Relaxed surfaces of YNiAl5 (P4/mmm)

Miller indices refer to the conventional cell with roughly a = 4.2 Å, c = 6.8 Å. A slab's termination, or an adsorbate's site, needn't be the most stable one. Unless it was free, the lattice is the bulk crystal's, which may come from another functional.

A (112) slab (20 Al, 4 Ni and 4 Y atoms), relaxed in RPBE:
28
Lattice="6.0183 0 0 0 9.1533 0 0 0 22.6257" pbc="T T F"
Al 1.395 2.245 7.619
Al 4.624 2.245 7.619
Y 0 5.122 7.819
Al 3.009 5.486 7.85
Al 1.461 7.847 8.015
Al 4.557 7.847 8.015
Ni 3.009 0.587 8.199
Al 1.485 0.548 10.028
Al 4.533 0.548 10.028
Y 3.009 3.233 10.03
Al 0 3.196 10.182
Al 1.538 5.875 10.348
Al 4.48 5.875 10.348
Ni 0 7.769 10.266
Al 1.471 7.735 12.278
Al 4.547 7.735 12.278
Al 3.009 1.261 12.444
Ni 3.009 5.841 12.36
Y 0 1.224 12.596
Al 1.524 3.91 12.597
Al 4.494 3.91 12.597
Ni 0 3.871 14.427
Al 1.548 5.763 14.611
Al 4.47 5.763 14.611
Al 0 8.124 14.776
Y 3.009 8.489 14.807
Al 1.614 2.213 15.007
Al 4.404 2.213 15.007

A (112) slab with H added as an adsorbate (20 Al, 1 H, 4 Ni and 4 Y atoms), relaxed in RPBE with the first 14 atoms held:
29
Lattice="6.0183 0 0 0 9.1533 0 0 0 22.6257" pbc="T T F"
Al 1.395 2.245 6.369
Al 4.624 2.245 6.369
Y 0 5.122 6.569
Al 3.009 5.486 6.6
Al 1.461 7.847 6.765
Al 4.557 7.847 6.765
Ni 3.009 0.587 6.949
Al 1.485 0.548 8.778
Al 4.533 0.548 8.778
Y 3.009 3.233 8.78
Al 0 3.196 8.932
Ni 0 7.769 9.016
Al 1.538 5.875 9.098
Al 4.48 5.875 9.098
Al 1.479 7.745 11.018
Al 4.554 7.717 11.038
Ni 3.007 5.827 11.117
Al 3.003 1.227 11.174
Y 6.003 1.217 11.316
Al 1.557 3.862 11.391
Al 4.529 3.935 11.37
Ni 0.016 3.819 13.271
Al 1.515 5.823 13.295
Al 4.455 5.775 13.382
Y 2.997 8.479 13.548
Al 6.01 8.169 13.561
Al 4.304 2.158 13.671
Al 1.529 2.057 13.81
H 0.721 3.544 14.672

A (112) slab with H added as an adsorbate (20 Al, 1 H, 4 Ni and 4 Y atoms), relaxed in RPBE with the first 14 atoms held:
29
Lattice="6.0183 0 0 0 9.1533 0 0 0 22.6257" pbc="T T F"
Al 1.395 2.245 6.369
Al 4.624 2.245 6.369
Y 0 5.122 6.569
Al 3.009 5.486 6.6
Al 1.461 7.847 6.765
Al 4.557 7.847 6.765
Ni 3.009 0.587 6.949
Al 1.485 0.548 8.778
Al 4.533 0.548 8.778
Y 3.009 3.233 8.78
Al 0 3.196 8.932
Ni 0 7.769 9.016
Al 1.538 5.875 9.098
Al 4.48 5.875 9.098
Al 1.468 7.744 11.031
Al 4.55 7.745 11.031
Ni 3.009 5.84 11.124
Al 3.009 1.231 11.216
Y 0 1.241 11.312
Al 1.543 3.886 11.361
Al 4.475 3.886 11.361
Ni 0 3.824 13.185
Al 1.45 5.796 13.26
Al 4.569 5.796 13.26
Al 0 8.234 13.555
Y 3.009 8.433 13.582
Al 1.588 2.124 13.804
Al 4.431 2.123 13.804
H 3.008 6.235 14.285
